Relaxed point defects in Ca5Al2Sb6 (Pbam)

Each is one defect in a periodic cell, named by the atoms that it adds and removes. Nearby atoms may have rearranged, and its site needn't be the most stable one. Unless it was free, the lattice is the bulk crystal's, which may come from another functional.

One interstitial Al atom (Al13Ca30Sb36, charge -1), relaxed in r2SCAN+rVV10:
79
Lattice="-12.0325 0 0 0 0 -13.3696 0 -14.0158 0" pbc="T T T"
Ca -4.858 -10.449 -13.352
Ca -7.14 -3.64 -13.367
Ca -10.863 -10.567 -13.325
Ca -1.979 -7.127 -13.291
Ca -5.982 -7.008 -13.342
Ca -10.023 -6.828 -13.322
Sb -9.977 -12.76 -11.164
Al -2.962 -12.564 -11.167
Sb -5.605 -12.526 -11.161
Al -7.967 -10.956 -11.158
Sb -11.703 -8.543 -11.162
Sb -7.972 -5.796 -11.165
Sb -0.342 -5.299 -11.158
Al -10.037 -3.991 -11.162
Al -4.133 -3.043 -11.161
Sb -6.411 -1.67 -11.162
Sb -1.972 -1.175 -11.167
Al -1.907 -9.933 -11.145
Sb -4.037 -8.264 -11.148
Ca -8.012 -13.889 -8.953
Ca -10.874 -10.578 -9.001
Ca -4.864 -10.458 -8.957
Ca -1.958 -7.133 -9.01
Ca -5.987 -7.012 -8.966
Ca -10.027 -6.824 -9.003
Ca -7.139 -3.642 -8.964
Sb -7.929 -9.496 -8.893
Sb -4.023 -4.508 -8.898
Ca -1.075 -3.419 -8.9
Sb -10.042 -2.483 -8.899
Ca -4.161 -0.466 -8.881
Ca -11.968 -0.014 -8.934
Sb -1.905 -11.559 -8.849
Sb -10.121 -12.738 -6.719
Sb -5.717 -12.642 -6.703
Al -8.024 -11.08 -6.702
Sb -11.741 -8.45 -6.732
Sb -4.106 -8.305 -6.713
Sb -7.91 -5.745 -6.713
Sb -0.259 -5.589 -6.685
Al -9.988 -4.046 -6.702
Al -3.974 -2.981 -6.668
Sb -6.327 -1.457 -6.665
Sb -1.9 -1.274 -6.694
Al -2.017 -9.923 -6.624
Ca -8.12 -13.854 -4.472
Sb -1.937 -11.53 -4.464
Ca -10.912 -10.571 -4.494
Ca -4.905 -10.481 -4.474
Sb -7.954 -9.534 -4.474
Ca -2.068 -7.153 -4.478
Ca -6.017 -7.035 -4.478
Ca -9.948 -6.848 -4.486
Sb -4.059 -4.536 -4.477
Ca -7.139 -3.601 -4.475
Ca -1.096 -3.461 -4.468
Sb -10.08 -2.519 -4.464
Ca -3.925 -0.184 -4.472
Ca -12.011 -0.009 -4.473
Sb -5.705 -12.635 -2.253
Al -2.024 -9.918 -2.31
Sb -0.265 -5.616 -2.259
Al -3.973 -2.983 -2.286
Sb -6.324 -1.453 -2.286
Sb -10.123 -12.718 -2.235
Al -8.014 -11.072 -2.242
Sb -11.728 -8.453 -2.244
Sb -4.104 -8.291 -2.228
Sb -7.907 -5.754 -2.24
Al -9.984 -4.063 -2.245
Sb -1.903 -1.271 -2.247
Sb -1.883 -11.539 -0.09
Sb -4.023 -4.505 -0.056
Sb -10.044 -2.484 -0.054
Ca -4.171 -0.468 -0.072
Ca -8.012 -13.892 -0.008
Sb -7.921 -9.488 -0.049
Ca -1.07 -3.426 -0.047
Ca -11.963 -0.007 -0.021

One interstitial Al atom (Al13Ca30Sb36, charge -3), relaxed in r2SCAN+rVV10:
79
Lattice="-12.0325 0 0 0 0 -13.3696 0 -14.0158 0" pbc="T T T"
Sb -8.016 -9.417 -13.315
Sb -4.009 -4.556 -13.311
Ca -1.064 -3.461 -13.26
Ca -1.984 -7.139 -13.242
Ca -10.061 -6.803 -13.226
Sb -10.056 -12.939 -11.204
Sb -5.787 -12.613 -11.179
Al -0.354 -11.637 -11.183
Al -8.064 -11.025 -11.151
Al -3.978 -2.929 -11.159
Sb -6.351 -1.432 -11.185
Sb -1.934 -1.147 -11.186
Al -2.306 -9.87 -11.131
Sb -11.833 -8.882 -11.127
Sb -4.266 -8.215 -11.109
Sb -7.902 -5.669 -11.111
Sb -0.206 -5.494 -11.096
Al -10.026 -3.971 -11.136
Sb -2.044 -11.635 -8.988
Ca -1.075 -3.364 -8.95
Ca -8.025 -13.86 -8.857
Ca -4.997 -10.496 -8.94
Sb -8.004 -9.512 -8.904
Ca -1.907 -7.149 -8.859
Ca -10.143 -6.8 -8.901
Sb -4.04 -4.464 -8.926
Ca -7.115 -3.524 -8.906
Sb -10.012 -2.402 -8.934
Ca -4.005 -0.256 -8.924
Ca -6.044 -6.973 -8.837
Ca -12.026 -0.058 -8.816
Ca -10.863 -10.62 -8.662
Sb -5.652 -12.595 -6.654
Al -8.006 -11.083 -6.657
Sb -11.789 -8.603 -6.689
Sb -4.079 -8.429 -6.736
Sb -7.944 -5.655 -6.722
Sb -0.279 -5.306 -6.74
Al -10.067 -3.914 -6.692
Al -3.953 -2.94 -6.681
Sb -6.285 -1.406 -6.652
Sb -10.024 -12.87 -6.625
Al -1.91 -10.074 -6.629
Sb -1.968 -1.144 -6.642
Ca -1.963 -7.13 -4.626
Ca -10.059 -6.797 -4.63
Ca -10.943 -10.57 -4.526
Sb -8.001 -9.437 -4.521
Ca -6.007 -7.011 -4.513
Sb -4.012 -4.58 -4.545
Ca -1.063 -3.422 -4.53
Sb -1.971 -11.568 -4.362
Ca -4.897 -10.4 -4.362
Ca -7.117 -3.642 -4.405
Sb -10.023 -2.458 -4.405
Ca -12.022 -0.013 -4.403
Ca -7.937 -13.87 -4.306
Ca -4.035 -0.186 -4.28
Sb -10.094 -12.665 -2.262
Al -1.956 -9.869 -2.251
Sb -11.693 -8.344 -2.271
Sb -8.034 -5.907 -2.253
Al -4.023 -3.135 -2.251
Sb -6.251 -1.723 -2.253
Sb -5.73 -12.33 -2.206
Al -7.957 -10.915 -2.249
Sb -3.987 -8.131 -2.217
Sb -0.342 -5.553 -2.225
Al -10.008 -4.084 -2.245
Sb -1.89 -1.419 -2.228
Ca -7.934 -13.898 -0.253
Ca -10.844 -10.504 -0.226
Ca -4.095 -0.272 -0.172
Ca -12.018 -0.08 -0.166
Ca -4.978 -10.37 -0.055
Ca -7.119 -3.642 -0.096
Sb -2.028 -11.579 -0.018
Ca -6.045 -6.965 -0.041
Sb -10.027 -2.497 -0.043

One interstitial Al atom (Al13Ca30Sb36, charge +2, atomic moments summing to 0.4 μB), relaxed in r2SCAN+rVV10:
79
Lattice="-12.0325 0 0 0 0 -13.3696 0 -14.0158 0" pbc="T T T"
Sb -10.05 -12.709 -11.155
Sb -5.616 -12.689 -11.162
Al -2.851 -12.615 -11.162
Al -8.032 -10.949 -11.154
Al -1.924 -9.869 -11.157
Sb -11.646 -8.385 -11.154
Sb -4.092 -8.344 -11.16
Sb -7.876 -5.712 -11.156
Sb -0.262 -5.602 -11.171
Al -9.965 -4.049 -11.157
Al -4.083 -3.001 -11.163
Sb -6.375 -1.466 -11.159
Sb -1.979 -1.195 -11.161
Ca -8.106 -13.866 -8.875
Sb -1.855 -11.481 -8.898
Ca -10.836 -10.541 -8.926
Ca -4.875 -10.499 -8.911
Sb -7.899 -9.505 -8.898
Ca -2.065 -7.174 -8.913
Ca -5.982 -7.007 -8.935
Ca -9.916 -6.811 -8.907
Sb -4.043 -4.49 -8.928
Ca -7.131 -3.575 -8.909
Ca -1.074 -3.483 -8.892
Sb -10.083 -2.514 -8.936
Ca -11.983 -0.01 -8.906
Ca -4.088 -0.443 -8.783
Sb -10.149 -12.713 -6.702
Sb -5.736 -12.642 -6.702
Al -8.04 -11.069 -6.684
Sb -11.762 -8.448 -6.715
Sb -4.136 -8.327 -6.701
Sb -7.887 -5.71 -6.7
Sb -0.26 -5.611 -6.704
Al -9.992 -4.045 -6.692
Al -3.964 -2.993 -6.664
Sb -6.319 -1.443 -6.656
Sb -1.866 -1.316 -6.696
Al -2.04 -9.926 -6.596
Ca -8.136 -13.85 -4.472
Sb -1.958 -11.552 -4.476
Ca -10.942 -10.565 -4.477
Ca -4.927 -10.496 -4.477
Sb -7.971 -9.524 -4.472
Ca -2.082 -7.15 -4.479
Ca -6.029 -7.029 -4.477
Ca -9.943 -6.842 -4.473
Sb -4.061 -4.541 -4.479
Ca -7.132 -3.585 -4.474
Ca -1.084 -3.484 -4.474
Sb -10.084 -2.51 -4.467
Ca -3.921 -0.196 -4.479
Ca -12.015 -0.007 -4.474
Sb -5.734 -12.645 -2.265
Al -8.038 -11.066 -2.258
Al -2.041 -9.928 -2.35
Sb -0.254 -5.621 -2.267
Al -9.984 -4.051 -2.25
Al -3.97 -2.992 -2.295
Sb -6.326 -1.446 -2.283
Sb -1.875 -1.311 -2.253
Sb -10.151 -12.707 -2.243
Sb -11.758 -8.452 -2.223
Sb -4.137 -8.324 -2.249
Sb -7.883 -5.712 -2.244
Ca -4.094 -0.441 -0.169
Ca -8.112 -13.867 -0.072
Sb -1.851 -11.477 -0.054
Ca -1.076 -3.485 -0.075
Ca -10.832 -10.542 -0.014
Ca -4.877 -10.503 -0.039
Sb -7.896 -9.504 -0.042
Ca -2.072 -7.171 -0.044
Ca -5.983 -7.004 -0.009
Ca -9.913 -6.812 -0.036
Sb -4.044 -4.488 -0.031
Ca -7.133 -3.577 -0.04
Sb -10.088 -2.516 -0.009
Ca -11.983 -0.006 -0.045

One interstitial Sb atom (Al12Ca30Sb37, charge +1), relaxed in r2SCAN+rVV10:
79
Lattice="-12.0325 0 0 0 0 -13.3696 0 -14.0158 0" pbc="T T T"
Ca -4.987 -10.481 -13.364
Ca -2.099 -7.192 -13.342
Ca -9.988 -6.777 -13.331
Ca -1.116 -3.494 -13.316
Sb -9.768 -12.996 -11.154
Sb -0.372 -11.973 -11.155
Sb -5.644 -12.628 -11.13
Al -7.917 -11.026 -11.144
Al -2.233 -9.886 -11.121
Sb -11.871 -8.525 -11.14
Sb -4.279 -8.284 -11.136
Sb -7.887 -5.693 -11.141
Sb -0.253 -5.615 -11.141
Al -9.994 -4.041 -11.142
Al -4.021 -3.002 -11.146
Sb -6.346 -1.405 -11.139
Sb -1.935 -1.328 -11.142
Ca -9.991 -6.783 -8.953
Ca -1.121 -3.489 -8.97
Ca -4.998 -10.477 -8.892
Sb -7.99 -9.496 -8.907
Ca -2.105 -7.182 -8.933
Ca -6.064 -6.989 -8.87
Sb -4.086 -4.531 -8.914
Ca -7.123 -3.552 -8.91
Sb -10.087 -2.521 -8.907
Ca -3.956 -0.267 -8.886
Ca -8.03 -13.905 -8.767
Ca -10.902 -10.49 -8.819
Ca -0.023 -0.09 -8.847
Sb -2.066 -11.521 -8.711
Sb -10.162 -12.709 -6.685
Sb -5.718 -12.631 -6.661
Al -8.046 -11.057 -6.673
Sb -11.738 -8.367 -6.652
Sb -4.154 -8.309 -6.678
Sb -7.934 -5.703 -6.685
Sb -0.326 -5.59 -6.702
Al -10.024 -4.042 -6.681
Al -3.968 -3.014 -6.683
Sb -1.875 -1.355 -6.671
Al -2.018 -9.87 -6.575
Sb -6.275 -1.44 -6.645
Ca -8.118 -13.857 -4.463
Sb -1.936 -11.516 -4.457
Ca -10.919 -10.543 -4.458
Ca -4.913 -10.483 -4.451
Sb -7.962 -9.511 -4.456
Ca -2.123 -7.125 -4.454
Ca -6.046 -7.006 -4.451
Ca -9.949 -6.802 -4.458
Sb -4.08 -4.53 -4.459
Ca -7.141 -3.569 -4.458
Ca -1.1 -3.481 -4.454
Sb -10.093 -2.507 -4.456
Ca -3.908 -0.212 -4.456
Ca 0.001 -0.014 -4.457
Al -1.997 -9.871 -2.337
Sb -11.724 -8.371 -2.253
Sb -6.266 -1.437 -2.268
Sb -10.155 -12.705 -2.23
Sb -5.705 -12.627 -2.24
Al -8.035 -11.056 -2.239
Sb -4.146 -8.322 -2.222
Sb -7.928 -5.704 -2.229
Sb -0.318 -5.595 -2.216
Al -10.018 -4.044 -2.236
Al -3.964 -3.011 -2.237
Sb -1.876 -1.347 -2.237
Ca -8.018 -13.901 -0.153
Sb -2.049 -11.535 -0.206
Ca -10.876 -10.488 -0.097
Ca -0.002 -0.105 -0.066
Sb -7.973 -9.488 -0.008
Ca -6.056 -6.986 -0.04
Sb -4.08 -4.532 -0.008
Ca -7.114 -3.552 -0.009
Sb -10.076 -2.527 -0.01
Ca -3.951 -0.267 -0.017

One interstitial Sb atom (Al12Ca30Sb37, charge +3), relaxed in r2SCAN+rVV10:
79
Lattice="-12.0325 0 0 0 0 -13.3696 0 -14.0158 0" pbc="T T T"
Sb -10.103 -2.498 -13.359
Ca -5.998 -6.995 -13.348
Sb -5.794 -12.677 -11.171
Sb -0.294 -5.578 -11.163
Sb -1.874 -1.452 -11.152
Sb -10.119 -12.698 -11.139
Sb -2.778 -12.721 -11.117
Al -8.153 -10.899 -11.126
Al -1.887 -9.822 -11.14
Sb -4.109 -8.375 -11.147
Sb -11.622 -8.349 -11.131
Sb -7.884 -5.669 -11.135
Al -9.995 -4.023 -11.13
Al -4.088 -3.083 -11.147
Sb -6.359 -1.462 -11.129
Ca -12.02 -14.014 -8.858
Ca -10.819 -10.509 -8.896
Ca -4.883 -10.492 -8.88
Sb -7.904 -9.487 -8.87
Ca -2.075 -7.186 -8.895
Ca -5.999 -6.991 -8.932
Ca -9.922 -6.769 -8.889
Sb -4.065 -4.498 -8.88
Ca -7.153 -3.562 -8.871
Sb -10.1 -2.493 -8.901
Ca -8.139 -13.851 -8.843
Ca -1.068 -3.519 -8.822
Ca -4.134 -0.542 -8.777
Sb -1.813 -11.366 -8.73
Sb -10.166 -12.692 -6.678
Sb -5.741 -12.642 -6.705
Al -8.047 -11.06 -6.656
Sb -11.759 -8.408 -6.674
Sb -4.175 -8.288 -6.678
Sb -7.893 -5.701 -6.682
Sb -0.256 -5.614 -6.676
Al -9.983 -4.027 -6.664
Sb -1.894 -1.309 -6.679
Al -3.987 -2.989 -6.626
Sb -6.341 -1.435 -6.63
Al -2.068 -9.83 -6.491
Ca -8.153 -13.845 -4.455
Ca -10.939 -10.551 -4.455
Ca -4.948 -10.485 -4.467
Ca -2.115 -7.099 -4.462
Ca -6.057 -7.016 -4.457
Ca -9.927 -6.819 -4.454
Sb -4.083 -4.541 -4.458
Ca -7.149 -3.574 -4.453
Ca -1.106 -3.462 -4.461
Ca -3.94 -0.183 -4.467
Ca -0.002 -0.004 -4.46
Sb -1.965 -11.533 -4.446
Sb -7.982 -9.515 -4.444
Sb -10.102 -2.499 -4.442
Al -2.058 -9.835 -2.399
Sb -5.736 -12.649 -2.254
Sb -0.243 -5.626 -2.283
Al -3.993 -2.985 -2.29
Sb -6.351 -1.438 -2.264
Sb -10.166 -12.694 -2.236
Al -8.04 -11.069 -2.239
Sb -11.748 -8.422 -2.211
Sb -4.17 -8.289 -2.246
Sb -7.887 -5.702 -2.222
Al -9.978 -4.034 -2.229
Sb -1.904 -1.302 -2.244
Sb -1.789 -11.364 -0.167
Ca -12.018 -14.013 -0.059
Ca -8.154 -13.863 -0.072
Ca -4.867 -10.5 -0.052
Ca -1.067 -3.523 -0.124
Ca -4.13 -0.506 -0.145
Ca -10.802 -10.516 -0.006
Sb -7.886 -9.5 -0.023
Ca -2.078 -7.179 -0.035
Ca -9.92 -6.773 -0.011
Sb -4.061 -4.499 -0.042
Ca -7.149 -3.564 -0.029

One interstitial Sb atom (Al12Ca30Sb37, charge -1), loosely relaxed in r2SCAN+rVV10:
79
Lattice="-12.0325 0 0 0 0 -13.3696 0 -14.0158 0" pbc="T T T"
Ca -6.08 -7 -13.351
Sb -4.062 -4.508 -13.351
Ca -7.102 -3.522 -13.352
Ca -11.999 -13.946 -13.338
Sb -8.035 -9.552 -13.335
Ca -2.093 -7.201 -13.318
Ca -10.022 -6.809 -13.319
Ca -1.085 -3.433 -13.262
Sb -9.38 -13.383 -11.142
Sb -5.48 -12.582 -11.146
Sb -11.653 -11.867 -11.138
Al -7.866 -11.178 -11.136
Al -2.137 -10.025 -11.148
Sb -11.734 -8.637 -11.135
Sb -4.206 -8.327 -11.142
Sb -7.916 -5.672 -11.14
Sb -0.244 -5.609 -11.142
Al -10.025 -4.009 -11.141
Al -3.996 -2.916 -11.145
Sb -6.304 -1.332 -11.131
Sb -1.911 -1.225 -11.143
Ca -2.091 -7.202 -8.965
Ca -10.018 -6.813 -8.961
Ca -1.088 -3.431 -9.022
Ca -12.005 -13.946 -8.939
Ca -4.999 -10.441 -8.865
Sb -8.033 -9.548 -8.939
Ca -6.079 -6.999 -8.932
Sb -4.061 -4.51 -8.94
Ca -7.101 -3.526 -8.924
Sb -10.068 -2.479 -8.894
Ca -3.899 -0.162 -8.873
Sb -2.093 -11.461 -8.762
Ca -7.954 -13.901 -8.604
Ca -11.029 -10.444 -8.588
Al -8.042 -11.029 -6.662
Sb -4.224 -8.216 -6.673
Sb -7.941 -5.695 -6.703
Sb -0.363 -5.515 -6.709
Al -10.03 -4.027 -6.697
Al -3.898 -3 -6.703
Sb -1.821 -1.323 -6.699
Sb -10.139 -12.714 -6.635
Sb -5.707 -12.612 -6.636
Al -2.167 -9.883 -6.636
Sb -11.863 -8.289 -6.601
Sb -6.197 -1.452 -6.598
Ca -0.002 -13.99 -4.456
Ca -8.096 -13.862 -4.454
Sb -1.967 -11.463 -4.465
Ca -10.947 -10.506 -4.454
Ca -4.943 -10.426 -4.457
Sb -7.995 -9.466 -4.454
Ca -2.164 -7.1 -4.456
Ca -6.076 -6.961 -4.451
Ca -9.991 -6.732 -4.454
Sb -4.083 -4.49 -4.458
Ca -7.161 -3.565 -4.453
Ca -1.109 -3.44 -4.456
Sb -10.092 -2.494 -4.457
Ca -3.86 -0.193 -4.458
Sb -10.139 -12.714 -2.273
Sb -5.706 -12.613 -2.288
Al -2.159 -9.884 -2.288
Sb -11.858 -8.292 -2.301
Sb -6.199 -1.452 -2.293
Al -8.045 -11.028 -2.248
Sb -4.22 -8.219 -2.239
Sb -7.943 -5.691 -2.205
Sb -0.361 -5.515 -2.206
Al -10.033 -4.02 -2.215
Al -3.897 -2.996 -2.218
Sb -1.818 -1.322 -2.215
Ca -7.942 -13.881 -0.299
Ca -11.037 -10.445 -0.316
Sb -2.09 -11.466 -0.163
Ca -5 -10.442 -0.049
Sb -10.063 -2.473 -0.015
Ca -3.894 -0.161 -0.04

One interstitial Sb atom (Al12Ca30Sb37, charge -3), loosely relaxed in r2SCAN+rVV10:
79
Lattice="-12.0325 0 0 0 0 -13.3696 0 -14.0158 0" pbc="T T T"
Ca -3.962 -0.495 -13.351
Ca -12.027 -13.968 -13.324
Ca -8.084 -13.949 -13.35
Ca -7.024 -3.583 -13.265
Sb -10.032 -2.491 -13.349
Ca -5.028 -10.505 -13.245
Sb -3.951 -12.443 -11.167
Sb -6.729 -12.343 -11.156
Sb -4.123 -8.184 -11.151
Sb -0.292 -5.596 -11.173
Al -3.936 -3.173 -11.152
Sb -1.711 -1.557 -11.161
Sb -10.196 -12.461 -11.147
Al -8.378 -10.359 -11.149
Al -2.228 -10.085 -11.143
Sb -11.791 -8.425 -11.131
Sb -7.951 -5.819 -11.148
Al -9.984 -4.066 -11.144
Sb -6.09 -1.614 -11.145
Ca -5.022 -10.508 -9.06
Ca -0.001 -13.966 -8.986
Ca -8.083 -13.949 -8.954
Ca -7.028 -3.585 -9.029
Ca -3.956 -0.476 -8.955
Ca -2.015 -7.311 -8.9
Ca -5.977 -6.987 -8.908
Ca -10.009 -6.72 -8.871
Ca -1.024 -3.522 -8.891
Sb -10.037 -2.493 -8.934
Ca -10.932 -10.461 -8.819
Sb -3.951 -4.608 -8.848
Sb -1.884 -11.396 -8.749
Sb -8.062 -9.257 -8.724
Sb -5.679 -12.633 -6.755
Sb -10.106 -12.735 -6.702
Al -8.019 -11.067 -6.71
Sb -4.168 -8.353 -6.68
Sb -7.85 -5.62 -6.681
Sb -0.2 -5.523 -6.65
Al -9.932 -3.958 -6.666
Al -3.933 -2.993 -6.687
Sb -6.282 -1.444 -6.697
Sb -1.839 -1.309 -6.697
Al -2.025 -9.918 -6.591
Sb -11.791 -8.354 -6.61
Ca -12.004 -13.987 -4.469
Ca -8.041 -13.807 -4.47
Sb -1.955 -11.54 -4.471
Ca -4.931 -10.513 -4.478
Sb -7.964 -9.536 -4.461
Ca -2.095 -7.158 -4.454
Ca -6.012 -7.014 -4.47
Sb -4.028 -4.514 -4.468
Ca -7.073 -3.505 -4.463
Ca -1.052 -3.421 -4.464
Sb -10.021 -2.406 -4.46
Ca -3.921 -0.199 -4.478
Ca -10.927 -10.556 -4.442
Ca -9.89 -6.79 -4.44
Al -2.077 -9.941 -2.34
Sb -0.161 -5.523 -2.322
Al -9.913 -3.949 -2.254
Al -3.931 -2.982 -2.258
Sb -1.844 -1.288 -2.251
Sb -10.088 -12.746 -2.228
Sb -5.661 -12.626 -2.193
Al -8.006 -11.064 -2.213
Sb -11.853 -8.391 -2.249
Sb -4.204 -8.362 -2.25
Sb -7.831 -5.61 -2.245
Sb -6.277 -1.433 -2.232
Sb -1.863 -11.394 -0.173
Sb -8.068 -9.242 -0.198
Ca -10.911 -10.47 -0.09
Ca -10.019 -6.717 -0.058
Sb -3.95 -4.596 -0.095
Ca -1.018 -3.519 -0.079
Ca -2.028 -7.308 -0.04
Ca -5.979 -6.978 -0.013

One interstitial Sb atom (Al12Ca30Sb37, charge +2, atomic moments summing to 0.4 μB), relaxed in r2SCAN+rVV10:
79
Lattice="-12.0325 0 0 0 0 -13.3696 0 -14.0158 0" pbc="T T T"
Ca -10.859 -10.522 -13.365
Ca -6.019 -7.002 -13.345
Sb -5.819 -12.579 -11.174
Al -1.918 -9.86 -11.16
Sb -0.321 -5.556 -11.168
Al -4.061 -3.079 -11.152
Sb -10.199 -12.691 -11.136
Al -8.139 -11.002 -11.138
Sb -11.664 -8.345 -11.135
Sb -4.103 -8.341 -11.149
Sb -7.907 -5.672 -11.142
Al -10.019 -4.016 -11.14
Sb -1.73 -1.658 -11.146
Sb -6.3 -1.409 -11.141
Sb -2.487 -12.97 -11.039
Ca -8.12 -13.804 -8.899
Ca -10.804 -10.513 -8.913
Ca -4.872 -10.499 -8.911
Sb -7.906 -9.501 -8.901
Ca -2.078 -7.189 -8.91
Ca -6.013 -6.995 -8.947
Ca -9.924 -6.786 -8.898
Sb -4.078 -4.5 -8.875
Ca -7.143 -3.542 -8.906
Sb -10.089 -2.487 -8.902
Ca -12.013 -0.001 -8.853
Sb -1.794 -11.347 -8.756
Ca -1.055 -3.553 -8.767
Ca -4.146 -0.528 -8.822
Sb -10.149 -12.696 -6.678
Sb -5.732 -12.63 -6.71
Al -8.039 -11.047 -6.672
Sb -11.779 -8.436 -6.681
Sb -4.187 -8.276 -6.682
Sb -7.883 -5.688 -6.688
Sb -0.245 -5.639 -6.657
Al -9.973 -4.026 -6.673
Sb -1.913 -1.299 -6.681
Al -4.009 -2.98 -6.629
Sb -6.357 -1.418 -6.644
Al -2.105 -9.846 -6.493
Ca -0.005 -14.013 -4.464
Ca -10.937 -10.56 -4.456
Ca -4.954 -10.475 -4.468
Ca -2.127 -7.108 -4.455
Ca -6.058 -7.005 -4.456
Ca -9.923 -6.82 -4.462
Ca -1.121 -3.453 -4.46
Ca -3.954 -0.174 -4.463
Ca -8.145 -13.83 -4.447
Sb -1.973 -11.529 -4.441
Sb -7.985 -9.508 -4.45
Sb -4.087 -4.521 -4.443
Ca -7.143 -3.551 -4.447
Sb -10.107 -2.499 -4.448
Al -2.072 -9.85 -2.369
Sb -5.749 -12.623 -2.256
Sb -0.228 -5.636 -2.303
Al -4.006 -2.956 -2.263
Sb -10.171 -12.699 -2.227
Al -8.061 -11.05 -2.23
Sb -11.756 -8.429 -2.224
Sb -4.178 -8.28 -2.245
Sb -7.885 -5.694 -2.222
Al -9.968 -4.028 -2.227
Sb -6.351 -1.412 -2.237
Sb -1.914 -1.278 -2.239
Ca -1.051 -3.539 -0.179
Sb -1.858 -11.405 -0.144
Ca -4.094 -0.377 -0.098
Ca -12.031 -14.013 -0.025
Ca -8.142 -13.812 -0.02
Ca -4.895 -10.483 -0.03
Sb -7.935 -9.505 -0.006
Ca -2.085 -7.173 -0.032
Ca -9.929 -6.794 -0.011
Sb -4.066 -4.509 -0.046
Ca -7.136 -3.543 -0.005
Sb -10.088 -2.483 -0.002

One interstitial Sb atom (Al12Ca30Sb37, charge -2, atomic moments summing to 0.4 μB), loosely relaxed in r2SCAN+rVV10:
79
Lattice="-12.0325 0 0 0 0 -13.3696 0 -14.0158 0" pbc="T T T"
Sb -10.042 -2.504 -13.358
Ca -12.021 -13.988 -13.322
Ca -8.077 -13.946 -13.343
Ca -5.023 -10.432 -13.28
Ca -7.037 -3.582 -13.277
Ca -3.979 -0.52 -13.334
Sb -3.839 -12.363 -11.181
Sb -6.613 -12.339 -11.171
Sb -4.113 -8.165 -11.151
Sb -0.294 -5.593 -11.165
Sb -1.716 -1.564 -11.156
Sb -10.155 -12.491 -11.146
Al -8.338 -10.394 -11.137
Al -2.177 -10.022 -11.138
Sb -11.768 -8.408 -11.138
Sb -7.95 -5.813 -11.148
Al -9.984 -4.062 -11.144
Al -3.939 -3.181 -11.148
Sb -6.094 -1.623 -11.149
Ca -12.03 -13.984 -8.984
Ca -8.069 -13.943 -8.968
Ca -5.029 -10.449 -9.045
Ca -7.036 -3.581 -9.023
Ca -3.979 -0.486 -8.978
Ca -2.03 -7.279 -8.902
Ca -5.99 -6.971 -8.911
Ca -10.003 -6.719 -8.876
Ca -1.032 -3.523 -8.88
Sb -10.042 -2.499 -8.929
Sb -1.906 -11.412 -8.759
Ca -10.932 -10.478 -8.845
Sb -3.962 -4.599 -8.84
Sb -8.063 -9.27 -8.724
Sb -5.68 -12.628 -6.76
Sb -10.108 -12.741 -6.711
Al -8.02 -11.072 -6.702
Sb -4.175 -8.346 -6.683
Sb -7.853 -5.624 -6.681
Sb -0.218 -5.557 -6.65
Al -9.939 -3.975 -6.668
Al -3.946 -2.986 -6.681
Sb -6.291 -1.434 -6.696
Sb -1.853 -1.304 -6.699
Al -2.046 -9.919 -6.583
Sb -11.788 -8.375 -6.629
Ca -12.008 -13.996 -4.469
Ca -8.056 -13.813 -4.465
Sb -1.948 -11.533 -4.457
Ca -10.915 -10.567 -4.465
Ca -4.936 -10.514 -4.474
Sb -7.963 -9.537 -4.458
Ca -2.11 -7.156 -4.466
Ca -6.02 -7.013 -4.473
Ca -9.89 -6.799 -4.457
Sb -4.04 -4.514 -4.467
Ca -7.082 -3.507 -4.462
Ca -1.071 -3.433 -4.466
Sb -10.044 -2.434 -4.453
Ca -3.926 -0.196 -4.472
Al -2.073 -9.922 -2.334
Sb -11.806 -8.396 -2.269
Sb -4.189 -8.338 -2.252
Sb -0.204 -5.57 -2.307
Al -3.94 -2.983 -2.259
Sb -10.106 -12.732 -2.223
Sb -5.667 -12.625 -2.185
Al -8.01 -11.065 -2.215
Sb -7.844 -5.629 -2.248
Al -9.928 -3.982 -2.249
Sb -6.282 -1.427 -2.234
Sb -1.851 -1.297 -2.245
Sb -1.873 -11.412 -0.156
Sb -8.058 -9.259 -0.185
Ca -10.904 -10.478 -0.066
Sb -3.965 -4.588 -0.095
Ca -1.03 -3.524 -0.071
Ca -2.038 -7.274 -0.032
Ca -5.989 -6.963 -0.011
Ca -10.003 -6.726 -0.047
